Relaxed structures: Al2Se3

Films of Al2Se3 with (110) faces were cut to different thicknesses. Each has the bulk's composition, and bare surfaces. The in-plane lattice was held at the bulk's, and all atoms relaxed.

The (110) surface of Al2Se3 (Imm2), 7.3 Å film, relaxed in HSE06 (VASP):
10
Lattice="5.6646 0 0 -2.8323 6.1392 0 0 0 19.0935" pbc="T T F"
Se 1.47 1.413 6.394
Se 1.552 5.082 7.479
Al 2.541 3.032 7.61
Al 0.162 0.646 8.167
Se 4.39 2.521 9.024
Se -1.274 6.115 10.07
Al 2.994 1.85 10.927
Al 2.541 5.604 11.484
Se 1.552 3.554 11.615
Se 4.303 1.083 12.7

The (110) surface of Al2Se3 (Imm2), 7.3 Å film, relaxed in PBEsol (GPAW):
10
Lattice="5.5704 0 0 -2.7852 6.0744 0 0 0 19.0935" pbc="T T F"
Se 1.484 1.355 6.384
Se 1.436 5.036 7.514
Al 2.49 3 7.642
Al 0.157 0.633 8.177
Se 4.38 2.558 9.049
Se -1.191 5.986 10.045
Al 2.943 1.837 10.916
Al 2.49 5.544 11.451
Se 1.436 3.509 11.579
Se 4.269 1.115 12.71

The (110) surface of Al2Se3 (Imm2), 7.3 Å film, relaxed in r2SCAN (VASP):
10
Lattice="5.6418 0 0 -2.8209 6.1359 0 0 0 19.0935" pbc="T T F"
Se 1.468 1.399 6.388
Se 1.535 5.073 7.48
Al 2.534 3.027 7.596
Al 0.158 0.642 8.166
Se 4.379 2.523 9.022
Se -1.263 6.108 10.072
Al 2.979 1.853 10.927
Al 2.534 5.604 11.497
Se 1.535 3.558 11.614
Se 4.289 1.096 12.705

The (110) surface of Al2Se3 (Imm2), 10.9 Å film, relaxed in HSE06 (VASP):
15
Lattice="5.6646 0 0 -2.8323 6.1392 0 0 0 22.7213" pbc="T T F"
Se 1.469 1.476 6.444
Se 1.548 5.175 7.364
Al 2.506 3.133 7.633
Al 0.111 0.714 8.182
Se 4.376 2.599 9.039
Se 1.514 0.06 10.09
Al 2.896 1.917 10.84
Se 1.505 3.711 11.361
Al 2.896 5.505 11.881
Se 4.346 1.223 12.631
Se -1.289 4.822 13.682
Al 2.944 0.568 14.539
Al 2.506 4.289 15.089
Se 1.548 2.246 15.358
Se 1.469 5.945 16.277

The (110) surface of Al2Se3 (Imm2), 10.9 Å film, relaxed in PBEsol (GPAW):
15
Lattice="5.5704 0 0 -2.7852 6.0744 0 0 0 22.7213" pbc="T T F"
Se 1.481 1.43 6.451
Se 1.42 5.142 7.404
Al 2.443 3.115 7.689
Al 0.099 0.712 8.202
Se -1.208 2.649 9.076
Se 1.548 0.002 10.069
Al 2.86 1.903 10.846
Se 1.414 3.672 11.361
Al 2.86 5.441 11.875
Se 4.333 1.266 12.652
Se -1.208 4.694 13.645
Al 2.885 0.557 14.519
Al 2.443 4.229 15.033
Se 1.42 2.201 15.318
Se 1.481 5.913 16.271

The (110) surface of Al2Se3 (Imm2), 10.9 Å film, relaxed in r2SCAN (VASP):
15
Lattice="5.6418 0 0 -2.8209 6.1359 0 0 0 22.7213" pbc="T T F"
Se 1.463 1.454 6.431
Se 1.528 5.156 7.377
Al 2.501 3.116 7.611
Al 0.112 0.7 8.18
Se 4.365 2.594 9.03
Se 1.517 0.049 10.09
Al 2.884 1.919 10.837
Se 1.488 3.709 11.361
Al 2.884 5.499 11.884
Se 4.338 1.233 12.631
Se -1.277 4.823 13.691
Al 2.933 0.581 14.541
Al 2.501 4.301 15.11
Se 1.528 2.261 15.345
Se 1.463 5.964 16.29

The (110) surface of Al2Se3 (Imm2), 14.5 Å film, relaxed in HSE06 (VASP):
20
Lattice="5.6646 0 0 -2.8323 6.1392 0 0 0 26.3491" pbc="T T F"
Se 1.482 1.514 6.465
Se 1.557 5.221 7.324
Al 2.497 3.18 7.657
Al 0.111 0.743 8.184
Se 4.378 2.626 9.045
Se 1.492 0.086 10.116
Al 2.876 1.955 10.821
Se 1.482 3.761 11.254
Al 2.849 5.53 11.895
Se 4.337 1.282 12.628
Se -1.327 4.925 13.721
Al 2.849 0.677 14.454
Se 1.482 2.446 15.095
Al 2.876 4.252 15.528
Se 1.492 6.121 16.233
Se -1.286 3.581 17.304
Al 0.111 5.464 18.165
Al 2.497 3.027 18.692
Se 1.557 0.986 19.025
Se 1.482 4.694 19.884

The (110) surface of Al2Se3 (Imm2), 14.5 Å film, relaxed in PBEsol (GPAW):
20
Lattice="5.5704 0 0 -2.7852 6.0744 0 0 0 26.3491" pbc="T T F"
Se 1.496 1.514 6.503
Se 1.417 5.23 7.377
Al 2.411 3.206 7.767
Al 0.092 0.774 8.219
Se -1.208 2.704 9.108
Se 1.524 0.045 10.105
Al 2.842 1.95 10.843
Se 1.391 3.736 11.245
Al 2.814 5.479 11.897
Se 4.33 1.338 12.663
Se -1.241 4.804 13.686
Al 2.814 0.663 14.452
Se 1.391 2.406 15.104
Al 2.842 4.191 15.506
Se 4.309 0.022 16.244
Se -1.208 3.438 17.241
Al 0.092 5.367 18.13
Al 2.411 2.936 18.582
Se 1.417 0.911 18.972
Se 1.496 4.628 19.846

The (110) surface of Al2Se3 (Imm2), 14.5 Å film, relaxed in r2SCAN (VASP):
20
Lattice="5.6418 0 0 -2.8209 6.1359 0 0 0 26.3491" pbc="T T F"
Se 1.471 1.485 6.445
Se 1.533 5.196 7.34
Al 2.492 3.157 7.624
Al 0.11 0.725 8.18
Se 4.364 2.619 9.03
Se 1.496 0.074 10.112
Al 2.864 1.956 10.818
Se 1.466 3.755 11.273
Al 2.842 5.521 11.899
Se 4.332 1.288 12.624
Se -1.31 4.916 13.725
Al 2.842 0.683 14.451
Se 1.466 2.449 15.076
Al 2.864 4.248 15.531
Se 1.496 6.13 16.237
Se -1.278 3.585 17.319
Al 0.11 5.479 18.169
Al 2.492 3.047 18.725
Se 1.533 1.008 19.009
Se 1.471 4.719 19.904

The (110) surface of Al2Se3 (Imm2), 18.1 Å film, relaxed in HSE06 (VASP):
25
Lattice="5.6646 0 0 -2.8323 6.1392 0 0 0 29.9768" pbc="T T F"
Se 1.494 1.539 6.475
Se 1.565 5.249 7.309
Al 2.499 3.21 7.67
Al 0.115 0.765 8.184
Se 4.386 2.647 9.048
Se 1.495 0.1 10.118
Al 2.878 1.972 10.813
Se 1.483 3.786 11.21
Al 2.848 5.54 11.893
Se 4.335 1.293 12.622
Se -1.354 4.944 13.75
Al 2.819 0.717 14.427
Se 1.449 2.496 14.988
Al 2.819 4.276 15.55
Se 4.311 0.049 16.227
Se -1.33 3.7 17.355
Al 0.016 5.592 18.084
Se 1.483 1.207 18.766
Al 2.878 3.021 19.164
Se 1.495 4.893 19.858
Se 4.386 2.346 20.929
Al 0.115 4.228 21.793
Al 2.499 1.783 22.307
Se -1.267 5.883 22.667
Se 1.494 3.454 23.502

The (110) surface of Al2Se3 (Imm2), 18.1 Å film, relaxed in PBEsol (GPAW):
25
Lattice="5.5704 0 0 -2.7852 6.0744 0 0 0 29.9768" pbc="T T F"
Se 1.51 1.58 6.544
Se 1.416 5.292 7.371
Al 2.39 3.273 7.836
Al 0.089 0.822 8.231
Se -1.203 2.745 9.136
Se 1.524 0.071 10.117
Al 2.846 1.972 10.85
Se 1.393 3.772 11.19
Al 2.816 5.495 11.902
Se 4.328 1.352 12.67
Se -1.271 4.829 13.73
Al 2.78 0.712 14.435
Se 1.355 2.47 14.988
Al 2.78 4.228 15.542
Se 4.3 0.111 16.247
Se -1.243 3.588 17.306
Al 0.031 5.52 18.075
Se 1.393 1.168 18.787
Al 2.846 2.969 19.127
Se 1.524 4.869 19.86
Se 4.368 2.196 20.841
Al 0.089 4.118 21.746
Al 2.39 1.667 22.141
Se -1.369 5.723 22.606
Se 1.51 3.36 23.433

The (110) surface of Al2Se3 (Imm2), 18.1 Å film, relaxed in r2SCAN (VASP):
25
Lattice="5.6418 0 0 -2.8209 6.1359 0 0 0 29.9768" pbc="T T F"
Se 1.479 1.513 6.452
Se 1.538 5.227 7.329
Al 2.494 3.188 7.632
Al 0.112 0.751 8.181
Se 4.368 2.644 9.034
Se 1.497 0.094 10.116
Al 2.863 1.979 10.813
Se 1.464 3.784 11.242
Al 2.84 5.538 11.898
Se 4.329 1.306 12.62
Se -1.332 4.937 13.749
Al 2.816 0.721 14.428
Se 1.437 2.495 14.988
Al 2.816 4.269 15.549
Se 4.31 0.053 16.228
Se -1.313 3.685 17.357
Al 0.02 5.589 18.078
Se 1.464 1.206 18.734
Al 2.863 3.011 19.163
Se 1.497 4.896 19.861
Se 4.368 2.346 20.943
Al 0.112 4.239 21.795
Al 2.494 1.802 22.345
Se -1.283 5.899 22.648
Se 1.479 3.478 23.525
